Relaxed structures from a DFT study of these cases:
- bis(diethylamino)silane adsorbed on a full inhibitor layer of aniline (bound by aniline → C6H6N* + ½ H2; 2.6 per nm²) on bare Mo(110)
- the reaction [C6H5N]H* + SiH2(NEt2)2 → [C6H5N]SiH2(NEt2)* + HNEt2 (SiH2(NEt2)2 = bis(diethylamino)silane) at a full inhibitor layer of aniline (bound by aniline → C6H6N* + ½ H2; 2.6 per nm²) on bare Mo(110)
- the reaction SiH2(NEt2)2 → SiH(NEt2)2* + H* (SiH2(NEt2)2 = bis(diethylamino)silane) at a full inhibitor layer of aniline (bound by aniline → C6H6N* + ½ H2; 2.6 per nm²) on bare Mo(110)
- the reaction SiH2(NEt2)2 → C8H21N2Si* + H* (by C-H scission; SiH2(NEt2)2 = bis(diethylamino)silane) at a full inhibitor layer of aniline (bound by aniline → C6H6N* + ½ H2; 2.6 per nm²) on bare Mo(110)
- bis(diethylamino)silane adsorbed on a full inhibitor layer of aniline (bound by aniline → C6H6N* + ½ H2; 2.6 per nm²), less one molecule per cell, on bare Mo(110)
- the reaction SiH2(NEt2)2 → SiH(NEt2)2* + H* (SiH2(NEt2)2 = bis(diethylamino)silane) at a full inhibitor layer of aniline (bound by aniline → C6H6N* + ½ H2; 2.6 per nm²), less one molecule per cell, on bare Mo(110)

They can include metastable forms and reference structures, such as a clean host or a free molecule. Learned potentials proposed many of the starting structures, and made any amorphous part.

A slab (C32H46Mo88N6Si), relaxed in r2SCAN+rVV10 with the first 44 atoms held:
173
Lattice="12.9631 0 0 -6.1003 11.8623 0 0 0 30" pbc="T T F"
Mo 6.482 0 6
Mo 9.15 0.539 6
Mo 11.819 1.078 6
Mo 1.525 1.618 6
Mo 4.194 2.157 6
Mo 6.863 2.696 6
Mo 9.532 3.235 6
Mo -0.762 3.774 6
Mo 1.906 4.314 6
Mo 4.575 4.853 6
Mo 7.244 5.392 6
Mo -3.05 5.931 6
Mo -0.381 6.47 6
Mo 2.288 7.01 6
Mo 4.957 7.549 6
Mo 7.625 8.088 6
Mo -2.669 8.627 6
Mo 0 9.166 6
Mo 2.669 9.706 6
Mo 5.338 10.245 6
Mo -4.957 10.784 6
Mo -2.288 11.323 6
Mo 0 0 8.223
Mo 2.669 0.539 8.223
Mo 5.338 1.078 8.223
Mo 8.007 1.618 8.223
Mo 10.676 2.157 8.223
Mo 0.381 2.696 8.223
Mo 3.05 3.235 8.223
Mo 5.719 3.774 8.223
Mo 8.388 4.314 8.223
Mo -1.906 4.853 8.223
Mo 0.763 5.392 8.223
Mo 3.431 5.931 8.223
Mo 6.1 6.47 8.223
Mo 8.769 7.01 8.223
Mo -1.525 7.549 8.223
Mo 1.144 8.088 8.223
Mo 3.813 8.627 8.223
Mo 6.482 9.166 8.223
Mo -3.813 9.706 8.223
Mo -1.144 10.245 8.223
Mo 1.525 10.784 8.223
Mo 4.194 11.323 8.223
Mo 1.507 1.593 10.379
Mo 6.869 2.677 10.432
Mo 9.54 3.227 10.431
Mo 4.601 4.856 10.406
Mo 7.237 5.405 10.437
Mo -3.062 5.958 10.437
Mo 2.295 6.99 10.437
Mo 4.974 7.558 10.412
Mo -2.671 8.607 10.438
Mo 0.012 9.161 10.421
Mo 6.466 0.035 10.463
Mo 9.167 0.535 10.521
Mo 11.813 1.058 10.454
Mo 4.187 2.156 10.469
Mo -0.785 3.803 10.453
Mo 1.918 4.297 10.451
Mo -0.358 6.459 10.473
Mo 7.63 8.09 10.491
Mo 2.644 9.728 10.464
Mo 5.338 10.247 10.501
Mo -4.971 10.775 10.455
Mo -2.301 11.34 10.456
Mo 0.486 2.694 12.538
Mo 3.037 3.263 12.542
Mo 8.461 4.297 12.516
Mo 2.687 0.58 12.593
Mo 5.649 3.779 12.621
Mo -1.871 4.849 12.589
Mo 3.404 5.902 12.567
Mo 6.187 6.426 12.593
Mo -1.585 7.587 12.637
Mo 3.886 8.557 12.611
Mo -3.862 9.735 12.624
Mo -1.075 10.222 12.554
Mo 1.546 10.783 12.617
Mo 12.943 0.021 12.701
Mo 7.984 1.69 12.747
Mo 10.746 2.151 12.712
Mo 1.139 8.1 12.655
Mo 5.314 1.067 12.809
Mo 0.748 5.484 12.823
Mo 8.788 6.966 12.768
Mo 6.492 9.239 12.826
Mo 4.11 11.333 12.77
H 5.468 7.884 13.525
N 3.89 0.164 14.347
N 7.392 5.892 14.329
N -0.772 4.684 14.391
N 2.665 10.44 14.41
C -0.68 3.266 14.547
C 7.104 4.48 14.483
C 2.539 9.003 14.523
C -2.413 10.607 14.493
C 0.813 1.317 14.731
C 0.666 2.753 14.694
C 8.182 3.527 14.685
C 2.388 6.077 14.736
C 3.647 6.78 14.703
C -3.913 8.652 14.745
C 11.319 1.002 14.795
C 11.131 2.437 14.848
C 5.489 2.623 14.802
C 5.767 4.036 14.783
C 1.203 6.915 14.78
C -2.793 7.747 14.764
C 3.704 8.223 14.755
C -1.487 8.328 14.849
C 1.296 8.36 14.8
C -1.294 9.761 14.763
C -3.72 10.077 14.759
C 12.66 0.456 14.883
C 6.571 1.646 14.852
C 7.929 2.127 14.944
H 9.113 3.96 15.029
H 1.771 0.951 15.081
H 8.124 8.288 15.127
H 3.826 0.651 15.245
H 1.408 3.376 15.187
H -1.035 5.179 15.243
H 4.483 6.279 15.171
H 7.366 6.382 15.221
C 6.339 9.327 15.235
H -0.44 10.246 15.221
H -4.446 10.744 15.189
H 10.543 0.389 15.253
H 6.369 0.695 15.334
H 4.536 2.367 15.255
H 5.07 4.705 15.265
H 2.367 5.139 15.28
H 0.363 6.503 15.318
H -2.925 6.794 15.271
H 4.457 8.705 15.328
H 5.469 9.98 15.346
H 2.498 10.938 15.285
H 10.33 2.852 15.441
H -0.801 7.761 15.45
H 0.592 8.925 15.374
H 6.686 11.43 15.474
H 8.631 1.579 15.563
H 7.175 9.921 15.569
H 5.74 7.311 15.937
C 6.248 8.205 16.294
H 7.263 7.868 16.557
H 7.423 5.388 17.146
H 3.191 5.209 17.29
H 4.451 4.002 17.48
H 3.079 7.526 17.542
N 5.581 8.591 17.545
H 6.66 3.86 17.581
H 5.952 10.661 17.572
H -4.749 9.579 17.689
C 3.947 4.837 17.987
C 7.108 4.769 17.987
N 4.897 5.917 18.219
Si 4.395 7.566 18.241
C 6.104 9.777 18.206
H 8 4.478 18.548
C 7.581 9.676 18.574
C 6.14 5.536 18.883
H 2.547 3.524 18.99
H 5.515 9.941 19.111
H -5.065 10.574 19.108
C 3.248 4.323 19.243
H 6.632 6.451 19.229
H 7.765 8.813 19.218
H 4.194 8.144 19.604
H 2.688 5.127 19.725
H 5.931 4.945 19.785
H 3.957 3.922 19.969

A slab (C32H46Mo88N6Si), relaxed in r2SCAN+rVV10 with the first 44 atoms held:
173
Lattice="12.9631 0 0 -6.1003 11.8623 0 0 0 30" pbc="T T F"
Mo 6.482 0 6
Mo 9.15 0.539 6
Mo 11.819 1.078 6
Mo 1.525 1.618 6
Mo 4.194 2.157 6
Mo 6.863 2.696 6
Mo 9.532 3.235 6
Mo -0.762 3.774 6
Mo 1.906 4.314 6
Mo 4.575 4.853 6
Mo 7.244 5.392 6
Mo -3.05 5.931 6
Mo -0.381 6.47 6
Mo 2.288 7.01 6
Mo 4.957 7.549 6
Mo 7.625 8.088 6
Mo -2.669 8.627 6
Mo 0 9.166 6
Mo 2.669 9.706 6
Mo 5.338 10.245 6
Mo -4.957 10.784 6
Mo -2.288 11.323 6
Mo 0 0 8.223
Mo 2.669 0.539 8.223
Mo 5.338 1.078 8.223
Mo 8.007 1.618 8.223
Mo 10.676 2.157 8.223
Mo 0.381 2.696 8.223
Mo 3.05 3.235 8.223
Mo 5.719 3.774 8.223
Mo 8.388 4.314 8.223
Mo -1.906 4.853 8.223
Mo 0.763 5.392 8.223
Mo 3.431 5.931 8.223
Mo 6.1 6.47 8.223
Mo 8.769 7.01 8.223
Mo -1.525 7.549 8.223
Mo 1.144 8.088 8.223
Mo 3.813 8.627 8.223
Mo 6.482 9.166 8.223
Mo -3.813 9.706 8.223
Mo -1.144 10.245 8.223
Mo 1.525 10.784 8.223
Mo 4.194 11.323 8.223
Mo 11.817 1.06 10.442
Mo 1.514 1.598 10.377
Mo 6.868 2.68 10.444
Mo 9.53 3.228 10.449
Mo 4.598 4.861 10.439
Mo 2.293 6.988 10.438
Mo 4.946 7.537 10.385
Mo -2.661 8.613 10.423
Mo 0.006 9.162 10.436
Mo -4.944 10.793 10.415
Mo 6.476 0.04 10.459
Mo 9.168 0.539 10.522
Mo 4.187 2.156 10.475
Mo -0.794 3.798 10.459
Mo 1.917 4.308 10.47
Mo 7.232 5.398 10.462
Mo -3.058 5.967 10.462
Mo -0.357 6.464 10.516
Mo 7.609 8.086 10.477
Mo 2.644 9.726 10.459
Mo 5.337 10.259 10.457
Mo -2.296 11.343 10.451
Mo 0.495 2.651 12.541
Mo -1.073 10.228 12.528
Mo 2.7 0.546 12.602
Mo 3.023 3.252 12.574
Mo 5.632 3.749 12.633
Mo 8.43 4.307 12.572
Mo -1.854 4.822 12.605
Mo 3.446 5.923 12.629
Mo 3.891 8.592 12.551
Mo 6.508 9.181 12.554
Mo -3.87 9.693 12.612
Mo 1.567 10.763 12.606
Mo 6.864 11.832 12.645
Mo 7.978 1.683 12.746
Mo 10.757 2.129 12.716
Mo 6.141 6.494 12.697
Mo 8.825 6.952 12.733
Mo -1.538 7.626 12.73
Mo 1.212 8.062 12.706
Mo 5.319 1.021 12.801
Mo 0.709 5.436 12.765
Mo 4.129 11.35 12.759
H 6.303 7.905 13.864
N 7.41 5.75 14.3
N -2.193 11.818 14.336
N -0.707 4.582 14.394
N 2.688 10.519 14.41
C 7.09 4.358 14.506
C -2.461 10.396 14.469
C -0.639 3.156 14.559
C 2.719 9.091 14.59
C 0.793 1.131 14.737
C 0.687 2.583 14.71
C 8.165 3.408 14.721
C 4.008 8.483 14.742
C -1.364 9.461 14.683
C 11.294 0.903 14.789
C 5.453 2.543 14.817
C 5.739 3.956 14.801
C 1.638 6.858 14.798
C 4.102 7.032 14.763
C -2.939 7.55 14.811
C -4.032 8.509 14.778
C -3.789 9.924 14.782
C 12.613 0.289 14.867
C 6.528 1.559 14.853
C 11.153 2.347 14.854
C 2.942 6.209 14.864
C -1.592 8.054 14.924
C 1.533 8.306 14.853
C 7.896 2.014 14.953
H -0.445 9.909 15.044
H 1.745 0.743 15.084
H 9.096 3.83 15.077
H 5.037 6.633 15.142
H 10.495 0.327 15.25
H 1.453 3.182 15.2
H 7.613 6.222 15.181
H 7.966 8.215 15.172
H 4.814 9.077 15.156
H -4.506 10.583 15.244
H 3.929 0.412 15.252
H 6.316 0.597 15.308
H 4.496 2.278 15.257
H 5.065 4.645 15.288
H -0.926 5.091 15.252
H 0.826 6.313 15.269
H -3.123 6.591 15.286
H 2.48 11.039 15.262
H 3.016 5.264 15.391
H 0.737 8.756 15.425
H 6.599 11.206 15.394
H 10.368 2.772 15.463
H 8.596 1.443 15.553
H -0.893 7.513 15.551
H 6.322 7.882 16.561
H 8.168 6.309 17.139
H -2.757 9.265 17.281
H 6.758 3.681 17.468
H 4.259 7.126 17.507
Si 7.08 7.197 17.646
H 5.095 3.561 18.044
H 3.908 5.558 18.204
N 5.904 6.169 18.343
C 6.131 3.693 18.363
C 4.481 6.482 18.363
C -2.745 9.331 18.371
N 7.913 8.397 18.525
H 6.194 9.541 18.459
H -5.323 10.503 18.563
H -3.31 7.286 18.717
H -1.719 9.18 18.717
H -3.043 10.341 18.659
H 6.402 2.839 18.988
C -3.669 8.285 18.983
C 7.18 9.59 18.972
C 6.311 5.003 19.123
H 7.363 5.114 19.406
C 4.009 7.164 19.644
H 2.934 7.356 19.603
H 4.525 8.116 19.786
H 5.753 4.971 20.066
H -3.635 8.36 20.077
C 7.037 9.703 20.43
H 4.202 6.546 20.522
H 7.03 10.667 20.921
H 6.865 8.814 21.022

A slab (C32H46Mo88N6Si), relaxed in r2SCAN+rVV10 with the first 44 atoms held:
173
Lattice="12.9631 0 0 -6.1003 11.8623 0 0 0 30" pbc="T T F"
Mo 6.482 0 6
Mo 9.15 0.539 6
Mo 11.819 1.078 6
Mo 1.525 1.618 6
Mo 4.194 2.157 6
Mo 6.863 2.696 6
Mo 9.532 3.235 6
Mo -0.762 3.774 6
Mo 1.906 4.314 6
Mo 4.575 4.853 6
Mo 7.244 5.392 6
Mo -3.05 5.931 6
Mo -0.381 6.47 6
Mo 2.288 7.01 6
Mo 4.957 7.549 6
Mo 7.625 8.088 6
Mo -2.669 8.627 6
Mo 0 9.166 6
Mo 2.669 9.706 6
Mo 5.338 10.245 6
Mo -4.957 10.784 6
Mo -2.288 11.323 6
Mo 0 0 8.223
Mo 2.669 0.539 8.223
Mo 5.338 1.078 8.223
Mo 8.007 1.618 8.223
Mo 10.676 2.157 8.223
Mo 0.381 2.696 8.223
Mo 3.05 3.235 8.223
Mo 5.719 3.774 8.223
Mo 8.388 4.314 8.223
Mo -1.906 4.853 8.223
Mo 0.763 5.392 8.223
Mo 3.431 5.931 8.223
Mo 6.1 6.47 8.223
Mo 8.769 7.01 8.223
Mo -1.525 7.549 8.223
Mo 1.144 8.088 8.223
Mo 3.813 8.627 8.223
Mo 6.482 9.166 8.223
Mo -3.813 9.706 8.223
Mo -1.144 10.245 8.223
Mo 1.525 10.784 8.223
Mo 4.194 11.323 8.223
Mo 11.834 1.066 10.413
Mo 1.521 1.603 10.377
Mo 6.863 2.673 10.437
Mo 9.534 3.226 10.428
Mo -0.796 3.796 10.44
Mo 4.587 4.864 10.432
Mo 2.289 7.006 10.437
Mo 4.935 7.536 10.388
Mo -2.661 8.616 10.441
Mo -4.932 10.79 10.423
Mo 6.482 0.029 10.493
Mo 9.16 0.522 10.506
Mo 4.193 2.157 10.475
Mo 1.919 4.316 10.473
Mo 7.226 5.407 10.451
Mo -3.066 5.972 10.45
Mo -0.369 6.468 10.501
Mo 7.611 8.087 10.468
Mo 0.016 9.179 10.468
Mo 2.643 9.723 10.47
Mo 5.342 10.234 10.469
Mo -2.292 11.339 10.463
Mo 0.499 2.66 12.538
Mo 8.451 4.292 12.52
Mo 2.718 0.553 12.617
Mo 3.046 3.253 12.573
Mo 5.647 3.778 12.626
Mo -1.886 4.83 12.585
Mo 6.124 6.493 12.61
Mo 3.914 8.621 12.626
Mo 6.465 9.175 12.556
Mo -3.89 9.688 12.619
Mo -1.085 10.24 12.568
Mo 4.21 11.387 12.626
Mo -6.054 11.857 12.637
Mo 7.988 1.651 12.732
Mo 10.77 2.142 12.681
Mo 0.679 5.391 12.717
Mo 3.415 5.952 12.668
Mo -1.567 7.612 12.739
Mo 1.199 8.058 12.669
Mo 5.35 1.03 12.763
Mo 8.742 6.961 12.787
Mo 1.645 10.757 12.828
N 7.338 5.923 14.338
N -2.129 11.738 14.315
N -0.765 4.558 14.367
C -0.674 3.131 14.534
C 7.092 4.501 14.483
C -2.445 10.325 14.476
C 11.304 0.853 14.709
C 0.802 1.135 14.735
C 0.662 2.586 14.704
C 8.184 3.569 14.694
C 1.79 6.603 14.67
C 2.427 9.014 14.676
C -1.38 9.342 14.687
C 12.634 0.269 14.848
C 6.582 1.664 14.803
C 11.126 2.298 14.812
C 5.49 2.63 14.798
C 5.76 4.04 14.794
C 4.163 7.216 14.761
C -3.072 7.524 14.839
C 1.423 7.997 14.822
C -4.122 8.531 14.798
C 3.836 8.636 14.781
C -3.794 9.933 14.787
C 7.936 2.163 14.904
C 3.166 6.193 14.857
C -1.7 7.954 14.929
N 2.039 10.37 14.881
H 9.119 3.992 15.048
H 1.051 5.887 15.037
H 10.49 0.252 15.117
H 1.761 0.772 15.097
H 5.165 6.966 15.098
H -0.441 9.734 15.068
H 4.153 0.31 15.222
H 4.532 2.338 15.222
H 1.412 3.207 15.189
H 5.062 4.727 15.243
H -0.937 5.07 15.233
H 7.358 6.388 15.249
H 7.869 8.29 15.22
H -4.469 10.639 15.242
H 6.396 0.699 15.265
H -3.295 6.573 15.311
H 4.499 9.315 15.309
H 10.327 2.701 15.418
H 3.359 5.287 15.417
H 0.542 8.262 15.373
H 6.621 11.197 15.392
H 8.641 1.594 15.493
H -1.033 7.352 15.537
Si 2.156 10.808 16.562
H 9.055 0.191 16.698
H 2.956 3.383 16.85
H 4.668 0.884 17.098
H 0.224 4.671 17.059
H 2.886 9.686 17.211
H 0.547 2.236 17.345
H -1.203 3.672 17.326
H 7.111 1.296 17.373
H -0.799 8.781 17.445
H 0.892 8.258 17.543
H 2.353 4.891 17.557
N 0.746 11.085 17.55
C 2.764 3.906 17.793
C -0.285 4.028 17.802
C 6.599 0.589 18.028
C 5.122 0.953 18.089
C 0.074 8.724 18.097
N 0.487 2.844 18.155
H 3.728 4.065 18.284
H 4.998 1.977 18.447
C 0.452 10.101 18.606
C 1.824 3.094 18.684
H -1.316 5.678 18.729
H 4.562 0.296 18.757
H 2.273 2.119 18.894
H -0.164 8.072 18.94
H 7.044 0.723 19.027
C -0.638 4.872 19.015
H -0.383 10.487 19.196
H 1.303 10.016 19.3
H 0.246 5.334 19.459
H 1.721 3.595 19.651
H -1.123 4.259 19.777

A slab (C28H35Mo88N5Si), relaxed in r2SCAN+rVV10 with the first 44 atoms held:
157
Lattice="12.9631 0 0 -6.1003 11.8623 0 0 0 30" pbc="T T F"
Mo 6.482 0 6
Mo 9.15 0.539 6
Mo 11.819 1.078 6
Mo 1.525 1.618 6
Mo 4.194 2.157 6
Mo 6.863 2.696 6
Mo 9.532 3.235 6
Mo -0.762 3.774 6
Mo 1.906 4.314 6
Mo 4.575 4.853 6
Mo 7.244 5.392 6
Mo -3.05 5.931 6
Mo -0.381 6.47 6
Mo 2.288 7.01 6
Mo 4.957 7.549 6
Mo 7.625 8.088 6
Mo -2.669 8.627 6
Mo 0 9.166 6
Mo 2.669 9.706 6
Mo 5.338 10.245 6
Mo -4.957 10.784 6
Mo -2.288 11.323 6
Mo 0 0 8.223
Mo 2.669 0.539 8.223
Mo 5.338 1.078 8.223
Mo 8.007 1.618 8.223
Mo 10.676 2.157 8.223
Mo 0.381 2.696 8.223
Mo 3.05 3.235 8.223
Mo 5.719 3.774 8.223
Mo 8.388 4.314 8.223
Mo -1.906 4.853 8.223
Mo 0.763 5.392 8.223
Mo 3.431 5.931 8.223
Mo 6.1 6.47 8.223
Mo 8.769 7.01 8.223
Mo -1.525 7.549 8.223
Mo 1.144 8.088 8.223
Mo 3.813 8.627 8.223
Mo 6.482 9.166 8.223
Mo -3.813 9.706 8.223
Mo -1.144 10.245 8.223
Mo 1.525 10.784 8.223
Mo 4.194 11.323 8.223
Mo 11.832 1.066 10.418
Mo 1.521 1.604 10.377
Mo 6.864 2.671 10.442
Mo 9.535 3.224 10.43
Mo -0.797 3.795 10.445
Mo 4.587 4.863 10.433
Mo 2.289 7.003 10.436
Mo 4.936 7.537 10.386
Mo -2.662 8.617 10.44
Mo -4.933 10.792 10.422
Mo 6.482 0.031 10.484
Mo 9.165 0.52 10.501
Mo 4.195 2.158 10.478
Mo 1.916 4.314 10.472
Mo 7.227 5.409 10.453
Mo -3.065 5.97 10.456
Mo -0.37 6.467 10.503
Mo 7.613 8.087 10.469
Mo 0.017 9.177 10.462
Mo 2.644 9.723 10.468
Mo 5.345 10.233 10.468
Mo -2.291 11.344 10.462
Mo 0.5 2.657 12.546
Mo 8.449 4.295 12.529
Mo -1.065 10.237 12.541
Mo 2.723 0.554 12.618
Mo 3.042 3.252 12.573
Mo 5.652 3.783 12.63
Mo -1.887 4.832 12.595
Mo 6.124 6.498 12.606
Mo 3.914 8.617 12.615
Mo 6.466 9.18 12.554
Mo -3.884 9.701 12.619
Mo 4.208 11.393 12.636
Mo -6.059 11.86 12.631
Mo 7.976 1.641 12.715
Mo 10.763 2.145 12.687
Mo 0.677 5.396 12.72
Mo 3.417 5.946 12.661
Mo -1.569 7.618 12.745
Mo 1.2 8.051 12.673
Mo 5.343 1.034 12.788
Mo 8.741 6.97 12.793
Mo 1.64 10.767 12.81
N 7.329 5.979 14.345
N -2.135 11.786 14.336
N -0.754 4.565 14.377
C -0.676 3.137 14.542
C 7.093 4.559 14.496
C -2.441 10.365 14.463
C 2.457 9.017 14.648
C 11.262 0.878 14.74
C 0.765 1.123 14.746
C 0.653 2.575 14.714
C 8.194 3.652 14.721
C 1.772 6.621 14.672
C 4.161 7.192 14.743
C -1.374 9.373 14.652
C 6.611 1.726 14.811
C 11.116 2.324 14.826
C 5.506 2.674 14.811
C 5.76 4.085 14.792
C -3.061 7.551 14.843
C 1.429 8.021 14.82
C -4.111 8.559 14.801
C 3.859 8.619 14.765
C -3.784 9.959 14.788
N 2.084 10.383 14.833
C 12.586 0.274 14.851
C 7.96 2.238 14.888
C 3.145 6.187 14.851
C -1.69 7.987 14.928
H 1.025 5.92 15.048
H -0.425 9.758 15.018
H 1.715 0.746 15.111
H 9.115 4.087 15.096
H 5.157 6.928 15.086
H 10.446 0.291 15.165
H 4.558 2.368 15.246
H 1.407 3.178 15.216
H 5.054 4.767 15.236
H -0.935 5.078 15.241
H 7.315 6.456 15.249
H 7.882 8.322 15.228
H -4.465 10.663 15.238
H 4.029 0.368 15.256
H 6.446 0.766 15.289
H -3.283 6.605 15.326
H 4.53 9.286 15.298
H 10.317 2.757 15.41
H 3.322 5.285 15.426
H 0.572 8.311 15.402
H 6.567 11.192 15.378
H 8.67 1.665 15.466
H -1.019 7.403 15.548
Si 2.143 10.784 16.53
H 8.085 0.373 16.713
H -1.754 10.217 16.956
H 3.497 10.379 16.99
H 2.687 7.93 17.137
N 0.97 10.117 17.604
H 6.066 0.08 17.65
H 0.225 8.139 17.711
C -1.505 10.414 17.999
C -0.092 10.968 18.143
C 2.324 8.075 18.156
C 0.98 8.781 18.192
H -2.225 11.133 18.398
H 2.223 7.087 18.611
H -1.633 9.483 18.553
H 3.079 8.634 18.71
H 0.666 8.877 19.241
H 0.103 11.149 19.212

A slab (C26H40Mo88N5Si), relaxed in r2SCAN+rVV10 with the first 44 atoms held:
160
Lattice="12.9631 0 0 -6.1003 11.8623 0 0 0 25" pbc="T T F"
Mo 6.482 0 6
Mo 9.15 0.539 6
Mo 11.819 1.078 6
Mo 1.525 1.618 6
Mo 4.194 2.157 6
Mo 6.863 2.696 6
Mo 9.532 3.235 6
Mo -0.762 3.774 6
Mo 1.906 4.314 6
Mo 4.575 4.853 6
Mo 7.244 5.392 6
Mo -3.05 5.931 6
Mo -0.381 6.47 6
Mo 2.288 7.01 6
Mo 4.957 7.549 6
Mo 7.625 8.088 6
Mo -2.669 8.627 6
Mo 0 9.166 6
Mo 2.669 9.706 6
Mo 5.338 10.245 6
Mo -4.957 10.784 6
Mo -2.288 11.323 6
Mo 0 0 8.223
Mo 2.669 0.539 8.223
Mo 5.338 1.078 8.223
Mo 8.007 1.618 8.223
Mo 10.676 2.157 8.223
Mo 0.381 2.696 8.223
Mo 3.05 3.235 8.223
Mo 5.719 3.774 8.223
Mo 8.388 4.314 8.223
Mo -1.906 4.853 8.223
Mo 0.763 5.392 8.223
Mo 3.431 5.931 8.223
Mo 6.1 6.47 8.223
Mo 8.769 7.01 8.223
Mo -1.525 7.549 8.223
Mo 1.144 8.088 8.223
Mo 3.813 8.627 8.223
Mo 6.482 9.166 8.223
Mo -3.813 9.706 8.223
Mo -1.144 10.245 8.223
Mo 1.525 10.784 8.223
Mo 4.194 11.323 8.223
Mo 11.817 1.056 10.441
Mo 1.542 1.567 10.406
Mo 6.878 2.701 10.435
Mo 9.543 3.229 10.447
Mo -0.788 3.798 10.45
Mo 4.58 4.861 10.432
Mo 2.282 7.004 10.446
Mo 4.944 7.538 10.384
Mo -2.666 8.621 10.443
Mo -4.957 10.773 10.422
Mo 6.479 0.033 10.457
Mo 9.172 0.54 10.515
Mo 4.198 2.168 10.456
Mo 1.914 4.309 10.469
Mo 7.226 5.397 10.455
Mo -3.068 5.965 10.456
Mo -0.357 6.462 10.497
Mo 7.619 8.092 10.478
Mo -0.016 9.178 10.463
Mo 2.639 9.729 10.468
Mo 5.335 10.24 10.47
Mo -2.275 11.312 10.484
Mo 0.49 2.663 12.491
Mo 2.687 0.563 12.551
Mo 3.013 3.28 12.583
Mo 5.626 3.762 12.623
Mo 8.433 4.325 12.6
Mo -1.849 4.834 12.637
Mo 3.425 5.943 12.635
Mo 6.144 6.478 12.621
Mo 8.772 6.952 12.644
Mo 3.93 8.585 12.576
Mo 6.501 9.156 12.597
Mo -1.089 10.285 12.61
Mo 1.533 10.768 12.615
Mo 5.353 1.079 12.673
Mo 8.018 1.703 12.719
Mo 10.773 2.124 12.722
Mo -1.58 7.581 12.679
Mo 1.176 8.093 12.699
Mo -3.854 9.666 12.667
Mo 6.848 11.808 12.663
Mo 0.714 5.463 12.757
Mo 4.14 11.351 12.751
N 7.421 5.738 14.252
N -0.609 4.559 14.38
N 2.691 10.596 14.395
C -0.505 3.136 14.539
C 7.114 4.354 14.523
H -1.419 7.596 14.516
H -3.985 9.775 14.492
C 0.961 1.117 14.596
C 0.842 2.581 14.63
C 2.688 9.173 14.585
C 8.197 3.399 14.719
C 3.985 8.551 14.749
Si -2.695 8.688 14.742
C 11.474 0.867 14.818
C 6.554 1.55 14.779
C 5.477 2.527 14.797
C 5.762 3.939 14.805
C 1.563 6.975 14.845
C 4.046 7.097 14.763
C 12.797 0.273 14.866
H 1.94 0.729 14.893
C 7.921 1.997 14.921
C 11.297 2.31 14.852
C 2.862 6.3 14.87
C 1.492 8.416 14.865
H 7.89 6.243 15.012
H 1.613 3.166 15.135
H 9.13 3.793 15.099
H 4.98 6.676 15.125
H -2.407 11.605 15.06
H 6.34 0.558 15.16
H 4.522 2.219 15.21
H -0.802 5.065 15.244
H 0.6 8.925 15.202
H 4.76 9.128 15.243
H 2.451 11.127 15.231
H 10.681 0.273 15.268
H 5.063 4.63 15.253
H 0.737 6.452 15.312
H 2.923 5.355 15.401
H -2.726 5.771 15.448
H 6.841 11.184 15.365
H 8.611 1.414 15.52
H 10.508 2.728 15.47
H 6.758 8.28 15.654
N -1.798 9.788 15.83
N -3.595 7.599 15.864
C -2.087 11.201 16.029
C -2.976 6.358 16.34
H -1.152 11.72 16.259
H -0.739 8.196 16.644
C 7.048 8.07 16.689
H -4.246 9.384 16.72
H 8.182 5.208 16.833
C 8.543 8.315 16.843
H 0.696 10.311 16.85
H -4.119 11.324 16.842
H -2.023 6.551 16.864
H 6.767 7.039 16.914
C -1.144 9.157 16.979
C -3.093 11.573 17.118
H 3.043 0.79 17.293
C 9.135 5.504 17.274
H 6.476 8.727 17.351
H 9.683 4.588 17.51
C -0.014 9.967 17.606
H -1.873 8.912 17.769
H -4.098 8.085 17.866
H -0.382 10.84 18.147
H -2.866 11.078 18.065
H 8.928 6.007 18.219
H 0.53 9.341 18.315
